Relaxed surfaces of CsRbBa3PtHfTa2O13 (Cmcm)

Miller indices refer to the conventional cell with roughly a = 5.7 Å, b = 39.6 Å, c = 5.7 Å. A slab's termination, or an adsorbate's site, needn't be the most stable one. Unless it was free, the lattice is the bulk crystal's, which may come from another functional.

A (010) slab (6 Ba, 2 Cs, 2 Hf, 26 O, 2 Pt, 2 Rb and 4 Ta atoms), relaxed in r2SCAN+rVV10:
44
Lattice="5.7339 0 0 0 5.7354 0 0 0 33.6481" pbc="T T F"
Cs 0 1.434 8.098
Rb 2.867 4.302 8.449
O 2.867 1.434 8.736
O 0 4.302 8.762
Ta 2.867 1.434 10.574
Ta 0 4.302 10.593
O 1.437 2.87 10.737
O 4.296 2.87 10.737
O 1.437 5.733 10.737
O 4.296 5.733 10.737
O 2.867 1.434 12.699
O 0 4.302 12.715
Ba 0 1.434 12.75
Ba 2.867 4.302 12.76
Hf 2.867 1.434 14.775
O 1.419 2.882 14.772
O 4.315 2.882 14.772
Pt 0 4.302 14.759
O 1.419 5.721 14.772
O 4.315 5.721 14.772
Ba 0 1.434 16.823
O 0 4.302 16.784
Ba 2.867 4.302 16.825
O 2.867 1.434 16.864
O 1.448 0.014 18.876
O 4.286 0.014 18.876
Pt 2.867 1.434 18.889
O 1.448 2.854 18.876
O 4.286 2.854 18.876
Hf 0 4.302 18.873
Ba 0 1.434 20.889
O 2.867 1.434 20.933
O 0 4.302 20.949
Ba 2.867 4.302 20.898
O 1.43 0.002 22.911
O 4.304 0.002 22.911
O 1.43 2.866 22.911
O 4.304 2.866 22.911
Ta 2.867 1.434 23.055
Ta 0 4.302 23.074
O 2.867 1.434 24.886
O 0 4.302 24.912
Rb 0 1.434 25.199
Cs 2.867 4.302 25.55

A (111) slab (18 Ba, 6 Cs, 6 Hf, 78 O, 6 Pt, 6 Rb and 12 Ta atoms), relaxed in r2SCAN+rVV10:
132
Lattice="8.11 0 0 2.027 19.8615 0 0 0 28.4814" pbc="T T F"
Ba 3.102 10.567 8.269
O 9.315 12.497 8.331
O 4.882 12.506 8.365
Ba 7 14.222 8.57
Ba 3.024 14.403 8.618
Cs 2.998 18.896 8.738
O 5.104 16.271 8.762
O 9.053 16.299 8.755
Rb 7.083 18.623 8.866
O 0.989 2.299 9.223
O 5.114 2.297 9.196
O 3.05 4.142 9.72
O 7.108 4.176 9.724
O 5.072 6.052 9.681
Ta 1.013 4.019 9.821
Ta 5.078 4.012 9.803
O 3.053 8.171 9.768
O 1.038 6.047 9.897
Pt 1.043 8.051 10.026
Hf 5.123 8.033 10.084
O 7.143 8.06 10.099
O 1.092 10.069 10.106
O 5.015 10.121 10.07
Hf 9.063 12.143 10.254
Pt 5.052 12.168 10.333
O 7.054 12.232 10.336
O 3.049 12.147 10.424
O 5.053 14.185 10.605
O 9.11 14.225 10.609
Ta 5.05 16.347 10.638
Ta 9.092 16.358 10.623
O 3.026 16.163 10.739
O 7.078 16.182 10.788
O 5.028 18.188 10.809
O 9.133 18.22 10.821
Cs 3.044 1.378 11.229
Rb 7.1 1.537 11.277
O 1.012 3.811 11.682
O 5.087 3.876 11.671
Ba 3.035 5.875 11.874
Ba 7.12 5.878 11.884
O 1.097 7.936 11.96
O 4.995 7.863 12.015
Ba 7.122 9.965 12.143
Ba 3.025 9.964 12.194
O 5.121 11.912 12.39
O 9.08 11.931 12.435
Ba 3.008 13.976 12.546
Ba 7.104 13.995 12.555
O 5.04 16.012 12.791
O 9.129 16.026 12.798
Rb 3.019 18.366 12.951
Cs 7.1 18.532 12.98
O 5.068 1.692 13.447
O 1.03 1.638 13.471
O 3.044 3.673 13.668
O 7.11 3.655 13.682
Ta 1.026 3.452 13.775
Ta 5.075 3.493 13.773
O 1.015 5.63 13.834
O 5.077 5.632 13.873
O 7.076 7.705 13.996
Hf 1.006 7.685 14.118
O 3.059 7.685 14.084
Pt 5.068 7.673 14.061
O 5.068 9.686 14.25
O 1.015 9.762 14.231
O 3.024 11.762 14.397
Hf 5.077 11.763 14.363
Pt 9.125 11.774 14.421
O 7.117 11.742 14.485
O 5.068 13.817 14.648
O 9.116 13.815 14.609
Ta 5.057 15.996 14.707
Ta 9.118 15.955 14.708
O 3.039 15.775 14.813
O 7.083 15.793 14.799
O 5.053 17.809 15.01
O 9.125 17.755 15.035
Cs 7.093 0.915 15.502
Rb 3.064 1.081 15.53
O 1.043 3.435 15.69
O 5.064 3.422 15.684
Ba 3.075 5.472 15.935
Ba 7.089 5.453 15.926
O 5.113 7.516 16.046
O 0.962 7.536 16.091
Ba 3.058 9.484 16.288
Ba 7.071 9.482 16.339
O 4.986 11.512 16.521
O 9.198 11.584 16.467
Ba 3.048 13.573 16.607
Ba 7.073 13.57 16.598
O 5.071 15.637 16.799
O 9.106 15.571 16.81
Rb 7.093 17.911 17.204
Cs 3.039 18.07 17.252
O 5.06 1.227 17.66
O 1.055 1.259 17.672
O 3.057 3.285 17.742
O 7.115 3.266 17.694
Ta 1.033 3.101 17.843
Ta 5.101 3.09 17.859
O 5.083 5.223 17.872
O 1.03 5.263 17.876
O 7.139 7.216 18.145
Pt 1.031 7.28 18.149
O 3.034 7.301 18.057
Hf 5.13 7.304 18.228
O 1.068 9.327 18.412
O 4.991 9.379 18.375
O 7.05 11.387 18.382
Hf 9.071 11.415 18.398
Pt 5.04 11.397 18.455
O 5.045 13.4 18.585
O 3.03 11.276 18.714
Ta 5.07 15.428 18.66
Ta 9.115 15.436 18.678
O 9.121 13.396 18.801
O 3.033 15.306 18.761
O 7.085 15.272 18.757
O 5.094 17.149 19.258
O 9.079 17.15 19.285
Rb 7.11 0.824 19.616
Cs 3.085 0.551 19.744
O 5.14 3.148 19.726
O 0.979 3.177 19.719
Ba 3.059 5.045 19.864
Ba 7.193 5.226 19.912
O 1.201 6.942 20.116
O 4.878 6.951 20.15
Ba 2.981 8.88 20.213

A (131) slab (18 Ba, 6 Cs, 6 Hf, 78 O, 6 Pt, 6 Rb and 12 Ta atoms), relaxed in r2SCAN+rVV10:
132
Lattice="8.11 0 0 -2.029 20.6728 0 0 0 28.0299" pbc="T T F"
O 5.07 12.018 8.276
Cs -1.037 20.555 8.307
O 1.006 5.293 8.453
O 5.064 5.328 8.459
O 0.995 16.072 8.597
Rb 3.061 20.608 8.556
O 5.073 15.916 8.942
Ba 3.019 6.976 8.968
Ba 7.108 6.98 8.965
Hf 5.08 13.773 8.972
O -0.926 13.982 9.116
O 2.962 13.988 9.11
Pt 1.022 14.183 9.229
O 5.063 8.879 9.479
O 0.959 2.576 9.559
O 5.108 2.576 9.56
O 1.013 8.998 9.557
O 1.04 19.161 9.733
O 5.036 19.193 9.773
Ba 3.125 10.946 9.926
Ba 7.023 10.945 9.93
Ta 1 4.335 10.024
Ta 5.065 4.353 10.021
Ta 1.048 17.346 10.051
Ta 5.106 17.364 10.121
O -1.005 17.32 10.192
O 3.026 17.264 10.183
O 3.027 4.51 10.303
O 7.099 4.55 10.32
O 1.018 12.64 10.528
O 5.069 13.184 10.846
O 1.019 6.479 10.907
O 5.056 6.392 10.971
Cs 3.02 1.511 11.28
Rb 7.093 1.73 11.357
Pt 1.012 8.407 11.446
Hf 5.065 8.396 11.389
O 7.122 8.406 11.447
O 3.01 8.414 11.453
Ba -1.036 14.884 11.615
Ba 3.08 14.887 11.617
O 5.072 10.475 11.941
O 1.007 16.818 11.936
O 5.076 16.805 11.972
O 1.01 10.313 12.061
O 5.067 3.807 12.167
O 1.004 3.866 12.218
Hf 1.017 12.263 12.648
Rb -0.995 18.996 12.63
Cs 3.053 19.151 12.577
Ba 3.028 5.845 12.723
Ba 7.098 5.854 12.728
O -1.032 12.324 12.661
O 3.066 12.317 12.659
Pt 5.072 12.351 12.695
O 1.019 14.322 13.241
O 1.01 7.797 13.417
O 5.075 14.304 13.415
O 5.059 1.333 13.546
O 5.066 7.869 13.49
O 1.007 1.319 13.553
Ta 5.06 3.134 13.92
O -1.007 16.243 13.945
O 3.046 16.242 13.948
Ta 1.006 3.122 13.964
Ba 3.064 9.739 14.015
Ba 7.073 9.741 14.015
O 3.034 3.236 14.085
O 7.091 3.238 14.082
Ta 5.077 16.346 14.11
Ta 1.021 16.358 14.066
O 5.071 11.611 14.539
O 5.078 18.146 14.484
O 1.02 18.16 14.477
O 5.062 5.176 14.614
O 1.017 11.683 14.612
O 1.008 5.158 14.789
Pt 5.065 7.129 15.335
Ba -1.001 13.635 15.307
Ba 3.039 13.626 15.302
Rb 3.022 0.484 15.4
Hf 1.01 7.217 15.381
O 3.059 7.156 15.369
O 7.071 7.162 15.371
Cs 7.084 0.329 15.453
O 1.023 15.614 15.812
O 5.07 15.673 15.863
O 1.017 9.167 15.969
O 1.02 2.662 16.094
O 5.061 2.674 16.058
O 5.065 9.005 16.089
Ba 3.063 4.595 16.415
Ba 7.057 4.593 16.413
O -0.983 11.065 16.577
Pt 1.015 11.072 16.584
O 3.015 11.074 16.583
Hf 5.072 11.084 16.641
Rb 3.044 17.75 16.673
Cs -0.993 17.969 16.75
O 1.008 13 17.123
O 5.081 13.088 17.059
O 5.068 6.295 17.184
O 1.009 6.84 17.501
O 3.038 14.929 17.71
O -1 14.969 17.727
O 3.032 2.16 17.838
O 7.111 2.216 17.847
Ta 5.031 2.115 17.909
Ta 0.979 2.134 17.978
Ta 1.027 15.144 18.006
Ta 5.072 15.126 18.008
Ba 3.114 8.535 18.1
Ba 7.012 8.533 18.104
O 0.987 0.319 18.297
O 5.101 0.287 18.257
O 1.014 10.482 18.473
O 1.068 16.904 18.471
O 5.029 16.904 18.47
O 5.074 10.601 18.551
Pt 1.005 5.297 18.801
O 2.953 5.498 18.914
O 7.175 5.492 18.92
O 5.064 3.564 19.088
Hf 5.057 5.707 19.057
Ba -0.992 12.504 19.062
Ba 3.029 12.5 19.065
O 1.032 3.408 19.433
Rb 5.047 19.545 19.474
O 1.021 14.187 19.577
O 5.073 14.152 19.571
Cs 1.035 19.598 19.723
O 5.067 7.462 19.754

A (201) slab (30 Ba, 10 Cs, 10 Hf, 130 O, 10 Pt, 10 Rb and 20 Ta atoms), relaxed in r2SCAN+rVV10:
220
Lattice="12.824 0 0 -6.412 19.7578 0 0 0 29.2406" pbc="T T F"
O 5.915 2.684 8.076
O 4.968 15.701 8.113
O -1.367 11.841 8.219
O 4.615 7.959 8.347
O 11.219 3.776 8.414
Cs 0.07 1.339 8.484
O 6.409 5.761 8.583
O 8.583 11.584 8.616
Rb 0.085 18.026 8.714
Hf 6.42 7.961 8.933
Ba 0.124 9.902 8.926
Ba 0.14 13.806 8.912
O 6.555 17.922 8.901
Ba 0.01 5.718 8.973
Ta 6.466 16.114 9.05
Ta 6.682 3.975 9.057
O 6.548 9.959 9.103
O 6.609 13.809 9.085
Pt 6.867 11.964 9.174
O -4.408 15.767 9.374
O 8.462 3.662 9.529
O 1.916 3.91 9.546
O 8.417 7.726 9.508
O 1.78 7.75 9.478
O 1.905 11.906 9.467
O 1.818 15.873 9.542
O -2.386 17.679 9.626
Cs 3.755 18.326 9.661
Rb 3.902 1.693 9.838
Hf -2.494 11.86 9.772
Ba 3.774 5.992 9.928
O -2.425 13.996 9.901
Ba 3.794 9.866 9.96
Ba 3.814 14.017 9.962
Ta 10.446 3.575 10.056
O -2.503 9.796 10.074
O 10.459 1.741 10.178
O 10.346 5.766 10.22
Pt 10.225 7.777 10.188
Ta -2.669 15.964 10.224
O 5.468 11.924 10.588
O 5.788 3.885 10.715
O -0.679 15.863 10.715
O 5.895 7.679 10.82
O -0.656 7.813 10.752
O -0.633 11.898 10.819
O 5.781 15.962 10.818
O -0.571 3.81 10.937
O 1.386 1.746 11.303
Ta 1.379 3.607 11.321
Ta 1.265 16.088 11.334
O 1.244 17.941 11.319
Cs 7.829 1.256 11.372
Hf 1.292 7.808 11.404
O 1.293 9.896 11.385
Pt 1.291 11.914 11.385
O 1.277 13.94 11.41
Rb -5.107 18.479 11.369
O 1.29 5.749 11.497
Ba 7.861 5.822 11.515
Ba 7.788 9.826 11.463
Ba 7.684 13.964 11.555
O -3.297 11.96 11.886
O 3.279 7.811 12.005
O 3.198 15.95 12.047
O -3.279 16.016 11.994
O 3.268 3.816 12.072
O 9.761 7.85 12.065
O 3.167 11.918 12.051
O 9.653 3.768 12.155
O 5.189 1.853 12.562
O 5.148 9.827 12.632
Ba -1.281 9.909 12.643
Ba -1.297 13.9 12.647
O 5.079 17.995 12.611
Cs -1.319 18.487 12.576
Rb 11.611 1.379 12.664
Ta 5.154 3.683 12.733
Ba -1.228 5.773 12.746
O 5.175 5.763 12.738
Pt 5.17 7.799 12.693
Hf 5.074 11.914 12.659
O 5.107 14.002 12.674
Ta 5.072 16.161 12.713
O 7.081 3.787 13.342
O 7.085 7.823 13.331
O 0.651 11.897 13.322
O 7.047 11.916 13.25
O 0.6 15.938 13.331
O 7.001 15.982 13.328
O 0.718 3.737 13.394
O 0.643 7.848 13.428
O 9 9.919 13.939
Pt -3.861 11.943 13.888
O -3.871 14.006 13.936
Ba 2.514 13.962 13.935
O -3.891 17.973 13.932
Rb 2.52 18.34 13.939
Cs 2.624 1.249 13.951
O 9.001 1.734 14.033
Ta 9.034 3.582 14
Ba 2.59 5.824 13.964
O 9.02 5.78 14
Ba 2.566 9.849 13.975
Hf 9.006 7.834 14.068
Ta -3.918 16.147 14.064
O -1.963 11.924 14.538
O 4.53 3.735 14.624
O 4.496 7.863 14.594
O 4.48 11.895 14.646
O -1.979 15.992 14.562
O 4.446 16.022 14.616
O 10.955 3.765 14.678
O -1.886 7.834 14.702
Ta 0.07 3.61 15.176
Hf -0.031 11.924 15.173
O -0.044 13.978 15.24
Ta -0.058 16.175 15.24
O -0.025 18.024 15.208
Rb 6.456 1.418 15.301
O 0.042 1.785 15.309
O 0.023 5.751 15.304
Ba 6.462 5.795 15.306
O -0.025 9.839 15.302
Ba 6.41 9.909 15.265
Ba 6.386 13.934 15.277
Cs 6.352 18.509 15.29
Pt 0.013 7.814 15.353
O 8.333 11.91 15.812
O -4.566 16.02 15.846
O 1.974 3.776 15.912
O 8.376 3.82 15.91
O 8.324 7.86 15.919
O 1.891 11.934 15.909
O 1.895 15.971 15.899
O 1.929 7.842 15.99
Ta 3.904 3.597 16.527
Pt 3.806 11.959 16.548
Ba -2.62 13.984 16.494
O 3.801 13.995 16.502
Ta 3.821 16.075 16.507
O 3.896 1.762 16.63
O 3.869 5.756 16.567
Ba 10.272 5.858 16.593
Hf 3.901 7.843 16.581
Ba -2.567 9.849 16.598
O 3.828 9.931 16.609
Rb -2.635 18.378 16.576
Cs 10.295 1.27 16.665
O 3.787 17.905 16.678
O -0.677 15.989 17.085
O -0.569 3.742 17.246
O 5.778 3.808 17.194
O 5.809 7.84 17.19
O -0.785 11.907 17.176
O 5.697 11.946 17.236
O 5.707 15.942 17.169
O -0.551 7.798 17.355
Ba 1.292 5.794 17.686
Ba 1.115 13.936 17.725
O 7.685 14.009 17.743
O 7.699 5.818 17.831
Ba 1.188 9.932 17.777
Hf 7.684 11.949 17.836
Rb 1.259 1.278 17.871
O 7.732 1.817 17.922
Ta 7.71 3.67 17.907
Pt 7.685 7.844 17.855
O 7.683 9.862 17.855
Ta -5.228 16.151 17.92
O -5.234 18.012 17.938
Cs 1.147 18.502 17.868
O -3.277 15.948 18.304
O 3.194 3.796 18.422
O 9.609 7.86 18.421
O 3.08 12.078 18.421
O 9.655 3.894 18.525
O -3.192 11.945 18.488
O 3.188 15.872 18.526
O 3.508 7.834 18.652
Ta -1.179 3.794 19.016
O -1.37 13.992 19.021
Pt -1.25 11.981 19.052
O -1.484 18.017 19.063
O -1.345 9.961 19.167
Ta -1.47 16.183 19.184
Ba 5.162 5.741 19.278
O -1.423 5.762 19.339
Ba 5.182 9.892 19.28
Ba 5.202 13.766 19.313
Rb 5.073 18.065 19.403
Hf -1.354 7.898 19.468
Cs 5.22 1.431 19.58
O 11.362 2.078 19.615
O 7.158 3.885 19.699
O 0.559 12.032 19.733
O 7.06 15.848 19.695
O 0.513 16.096 19.712
O 7.071 7.852 19.773
O 7.196 12.007 19.762
O 0.56 3.99 19.866
Pt 2.109 7.794 20.066
O 2.428 9.799 20.138
Ta 2.51 3.644 20.191
O 2.366 5.949 20.155
Ta 2.294 15.783 20.184
O 2.421 1.835 20.339
Ba 8.836 5.951 20.329
Ba 8.851 9.856 20.315
Hf 2.556 11.797 20.308
Ba -3.859 14.04 20.267
Rb 8.89 1.731 20.527
O 0.393 8.174 20.625
O 2.567 13.997 20.657
O -2.243 15.982 20.826
Cs -3.919 18.418 20.757
O 4.361 11.799 20.894
O -2.482 7.917 21.022
O 4.008 4.057 21.127
O 3.06 17.073 21.164

A (111) slab (18 Ba, 6 Cs, 6 Hf, 78 O, 6 Pt, 6 Rb and 12 Ta atoms), relaxed in r2SCAN+rVV10 with the first 48 atoms held:
132
Lattice="8.11 0 0 2.027 19.8615 0 0 0 28.1725" pbc="T T F"
Rb 7.095 18.758 11.897
Cs 3.04 18.934 11.915
O 1.013 2.128 12.229
O 5.068 2.083 12.224
Ta 1.013 3.949 12.415
Ta 5.068 3.918 12.412
O 3.043 4.086 12.426
O 7.093 4.085 12.433
O 5.068 6.032 12.629
O 1.013 6.053 12.631
Pt 1.013 8.084 12.84
O 3.02 8.096 12.841
Hf 5.068 8.099 12.841
O 7.116 8.097 12.841
O 9.123 10.098 13.046
O 5.068 10.177 13.054
O 3.061 12.179 13.26
Pt 5.068 12.191 13.261
O 7.075 12.179 13.26
Hf 9.123 12.177 13.26
O 5.068 14.222 13.47
O 9.123 14.243 13.472
O 3.038 16.19 13.675
O 7.098 16.19 13.668
Ta 5.068 16.326 13.685
Ta 9.123 16.357 13.689
O 5.068 18.147 13.872
O 9.123 18.193 13.877
Cs 3.041 1.342 14.186
Rb 7.096 1.518 14.204
O 1.01 3.878 14.449
O 5.072 3.879 14.444
Ba 3.041 5.881 14.652
Ba 7.096 5.884 14.652
O 1.014 7.892 14.838
O 5.068 7.887 14.878
Ba 3.041 9.931 15.067
Ba 7.096 9.931 15.067
O 5.069 11.974 15.257
O 9.123 11.97 15.297
Ba 3.041 13.977 15.483
Ba 7.096 13.981 15.483
O 5.065 15.983 15.691
O 9.127 15.983 15.686
Rb 3.041 18.344 15.931
Cs 7.096 18.52 15.949
O 1.014 1.669 16.258
O 5.069 1.714 16.262
Cs 7.127 1.018 7.59
O 1.094 3.003 7.625
O 5.032 2.94 7.742
O 1.034 6.55 8.394
Ta 0.958 4.551 8.526
O 7.104 4.658 8.509
Ta 5.028 4.543 8.559
O 3.061 4.673 8.574
O 5.089 6.557 8.654
Hf 1.021 8.534 8.838
Pt 5.077 8.545 8.847
O 3.064 8.558 8.83
O 7.089 8.554 8.822
O 5.075 10.555 9.028
O 9.131 10.592 9.043
O 3.035 12.587 9.23
Hf 5.077 12.566 9.246
O 7.12 12.579 9.237
O 9.15 18.235 9.158
Rb 3.038 1.662 9.302
Pt 9.133 12.574 9.251
O 5.095 14.652 9.263
O 9.139 14.596 9.441
O 5.106 18.356 9.394
O 3.063 16.47 9.822
O 7.109 16.473 9.834
Ta 9.075 16.547 9.765
Ta 5.022 16.596 9.784
O 1.02 4.349 10.423
O 5.069 4.304 10.439
Ba 3.034 6.335 10.606
Ba 7.091 6.327 10.608
O 1.013 8.286 10.806
O 5.073 8.361 10.762
Ba 7.102 10.348 10.919
Ba 3.044 10.351 10.919
O 5.069 12.436 11.23
O 9.126 12.404 11.172
Ba 3.044 14.339 11.404
Ba 7.082 14.335 11.403
O 5.078 16.405 11.688
O 9.13 16.484 11.691
O 3.041 3.717 16.445
Ta 1.013 3.516 16.462
Ta 5.069 3.543 16.455
O 7.097 3.717 16.452
O 1.012 5.655 16.678
O 5.07 5.684 16.69
Hf 1.014 7.675 16.933
O 3.068 7.702 16.937
Pt 5.069 7.686 16.928
O 7.07 7.704 16.936
O 5.067 9.692 17.15
O 1.016 9.764 17.152
O 3.014 11.755 17.345
O 7.123 11.75 17.345
Pt 9.124 11.764 17.342
Hf 5.069 11.751 17.351
O 5.072 13.815 17.495
O 9.12 13.792 17.506
O 3.04 15.757 17.697
O 7.097 15.783 17.694
Ta 5.065 15.925 17.765
Ta 9.128 15.916 17.757
O 5.04 17.78 18.075
O 9.152 17.754 18.062
Rb 3.039 1.336 18.162
Cs 7.103 1.242 18.34
O 1.026 3.531 18.397
O 5.058 3.548 18.401
Ba 3.074 5.457 18.575
Ba 7.061 5.464 18.573
O 5.071 7.486 18.946
O 1.011 7.501 18.956
Ba 3.038 9.495 19.029
Ba 7.101 9.496 19.029
O 5.067 11.578 19.37
O 9.125 11.558 19.36
Ba 3.007 13.525 19.405
Ba 7.13 13.526 19.405
O 5.079 15.467 19.644
O 9.114 15.468 19.646
Rb 7.096 17.44 19.996
Cs 3.044 17.544 20.18

A (132) slab (30 Ba, 10 Cs, 10 Hf, 130 O, 10 Pt, 10 Rb and 20 Ta atoms), relaxed in r2SCAN+rVV10:
220
Lattice="12.8221 0 0 -5.1296 20.1288 0 0 0 28.7807" pbc="T T F"
O 2.395 16.088 7.788
Rb 4.47 2.565 8.134
O 9.266 4.656 8.188
O 6.955 10.828 8.243
O 2.777 4.579 8.288
O 11.077 2.556 8.401
Ba -2.84 14.752 8.377
O 9.129 8.339 8.463
O -1.06 12.917 8.572
Pt 7.519 9.157 8.726
O 5.221 12.785 8.661
Cs 8.279 1.879 8.795
Ba 0.673 10.785 8.822
O 3 18.88 8.786
Ta 10.904 4.281 8.915
Ta 3.37 17.106 8.906
Cs -3.151 19.371 8.858
O 2.671 8.765 9.003
Ba 4.168 6.536 9.067
O 7.328 14.826 9.09
O 11.026 6.432 9.202
Hf 7.035 12.796 9.198
O 5.216 16.612 9.168
O -1.299 16.618 9.322
O 6.231 4.43 9.45
O 0.063 4.396 9.478
Ba 0.723 14.703 9.451
O 2.009 2.246 9.607
O 9.056 12.59 9.615
Hf -1.844 8.344 9.674
Ta 1.929 4.086 9.839
O -1.88 10.413 9.846
O 2.407 12.564 9.765
O 6.342 8.256 9.852
Ba 4.331 10.578 9.855
O 7.216 18.421 9.876
Ta 7.073 16.606 10.028
Ba 8.283 5.984 10.21
O 0.066 8.431 10.166
Pt -1.885 12.413 10.33
Rb 0.655 19.029 10.356
O 2.039 6.189 10.515
O -3.833 16.415 10.465
O 2.607 16.557 10.547
Rb 12.268 1.604 10.668
O 10.293 4.083 10.729
Ba 4.401 14.307 10.739
O 5.79 1.977 10.788
O 3.821 4.063 10.821
Pt 1.963 8.222 10.795
O -1.884 14.393 10.825
Ta 5.728 3.804 11.116
O -0.048 12.265 11.104
O 6.565 12.405 11.069
Ta -1.841 16.567 11.143
O 1.917 10.195 11.263
O 3.862 8.112 11.435
O 10.196 8.072 11.411
Ba 8.466 10.313 11.439
O -1.953 18.386 11.409
Cs 4.607 19.021 11.531
Ba -0.521 5.905 11.651
O 5.766 5.958 11.697
Hf 1.898 12.237 11.652
O 6.424 16.2 11.716
O 0.051 16.335 11.806
O 7.691 3.859 11.926
Cs 3.192 1.279 12.044
O 1.238 3.807 12.024
O 1.919 14.288 12.031
O 9.583 1.768 12.133
Hf 5.752 7.929 12.132
Ba 8.474 14.19 12.137
O 3.897 12.093 12.232
O -2.584 12.027 12.257
O 5.82 10.004 12.403
Ta 9.569 3.552 12.512
Ba -0.616 9.972 12.53
Ta 1.958 16.347 12.547
O 7.716 7.843 12.628
O 1.259 7.811 12.693
O 1.998 18.179 12.773
Ba 3.17 5.659 12.902
O 9.591 5.655 12.908
Pt 5.795 11.977 12.896
Rb -4.441 18.463 12.853
O 3.856 16.017 13.015
O -2.555 16.055 13.031
O 5.155 3.567 13.249
O 11.496 3.559 13.243
Rb 7.007 1.154 13.28
Pt 9.598 7.653 13.307
Ba -0.642 13.971 13.314
O 5.765 13.97 13.3
O 0.624 1.437 13.476
O 7.684 11.829 13.574
O 1.307 11.856 13.637
Ba 3.178 9.699 13.724
Ta 0.595 3.26 13.755
O 9.625 9.648 13.767
Ta 5.769 16.019 13.806
O -1.334 7.541 13.963
O 5.153 7.619 14.041
O 5.777 17.848 13.959
Cs -0.637 18.433 14.144
O 0.612 5.393 14.239
Ba 7.049 5.446 14.16
Hf 9.653 11.735 14.226
O 1.336 15.847 14.335
O 7.699 15.812 14.268
O 8.922 3.301 14.446
O 2.559 3.337 14.513
O -3.176 13.755 14.542
Cs 10.895 0.716 14.636
Hf 0.605 7.414 14.555
Ba 3.209 13.702 14.62
O 5.105 11.529 14.74
O 4.481 1.3 14.822
O -1.23 11.608 14.817
Ta 4.489 3.129 14.975
O 0.633 9.501 15.014
Ta -3.159 15.889 15.025
O 8.951 7.293 15.144
Ba 7.08 9.45 15.057
O 2.574 7.319 15.206
O -3.188 17.712 15.304
O 4.493 5.179 15.481
Ba 10.9 5.177 15.467
Pt 0.66 11.496 15.474
O -1.238 15.59 15.538
O 5.103 15.582 15.531
Rb 3.251 17.994 15.5
O -0.009 3.093 15.75
O 6.402 3.131 15.766
Rb 1.876 0.685 15.927
Pt 4.463 7.172 15.885
O 0.667 13.493 15.873
Ba 7.088 13.489 15.879
O 8.26 0.969 16.008
O 8.999 11.337 16.087
Ta 8.299 2.802 16.234
O 2.542 11.305 16.153
Ba -1.948 9.176 16.251
Ta 0.689 15.597 16.269
O 4.438 9.144 16.378
O 0.02 7.122 16.524
O 6.361 7.055 16.548
Ba 1.784 4.959 16.643
Hf 4.506 11.22 16.649
O 0.675 17.38 16.648
O 8.339 4.86 16.749
Cs 7.065 17.869 16.737
O -3.802 15.342 16.757
O 2.567 15.289 16.854
O 10.207 2.813 16.975
O 3.834 2.948 17.065
Hf 8.36 6.911 17.129
Ba -2.043 13.243 17.129
O 4.492 13.19 17.083
Cs 5.651 0.128 17.249
Ba 1.792 8.835 17.342
O 6.396 11.037 17.346
O 12.211 0.763 17.372
O 0.062 11.077 17.37
O 8.341 8.953 17.518
Ta 12.099 2.581 17.638
O 3.693 6.743 17.712
O 10.306 6.883 17.676
Ta 4.53 15.344 17.664
O -0.68 4.755 17.956
Ba 5.857 4.841 18.041
Pt 8.295 10.927 17.985
O 6.437 15.086 17.96
O 4.468 17.171 17.993
O -0.035 15.065 18.052
Rb -2.011 17.544 18.113
O 7.651 2.591 18.233
O 1.268 2.734 18.316
O 8.219 12.959 18.266
Rb 9.603 0.119 18.425
Pt -0.679 6.736 18.451
O -2.63 10.717 18.615
Ba 1.975 13.164 18.571
Ta 3.185 2.542 18.753
O 3.042 0.728 18.905
Ba 5.927 8.571 18.926
O -0.684 8.735 18.935
O 3.916 10.892 18.929
Ta 8.329 15.063 18.942
O 7.851 6.584 19.015
Hf -0.72 10.805 19.107
O 1.202 6.559 19.165
O 8.249 16.903 19.173
Ba 9.535 4.446 19.329
O 4.027 14.718 19.331
O -2.627 14.752 19.303
O 11.557 2.53 19.458
O 5.042 2.537 19.613
Hf 3.223 6.353 19.583
O -0.768 12.716 19.579
O 2.929 4.322 19.691
Ba 6.09 12.613 19.713
O 7.587 10.383 19.777
Ta 6.888 2.043 19.875
Ta -0.646 14.867 19.865
Cs -4.543 19.906 19.922
O 7.258 0.269 19.994
Ba 9.585 8.363 19.958
Cs 1.979 17.27 19.985
O 5.037 6.364 20.12
Pt 2.739 9.991 20.054
O -1.504 6.231 20.209
O 1.129 10.809 20.318
Ba 0.275 4.397 20.404
O -0.819 16.592 20.38
O 3.303 8.32 20.537
O 7.481 14.57 20.493
O 0.992 14.493 20.593
Rb 5.788 16.584 20.646
O 7.863 3.061 20.993
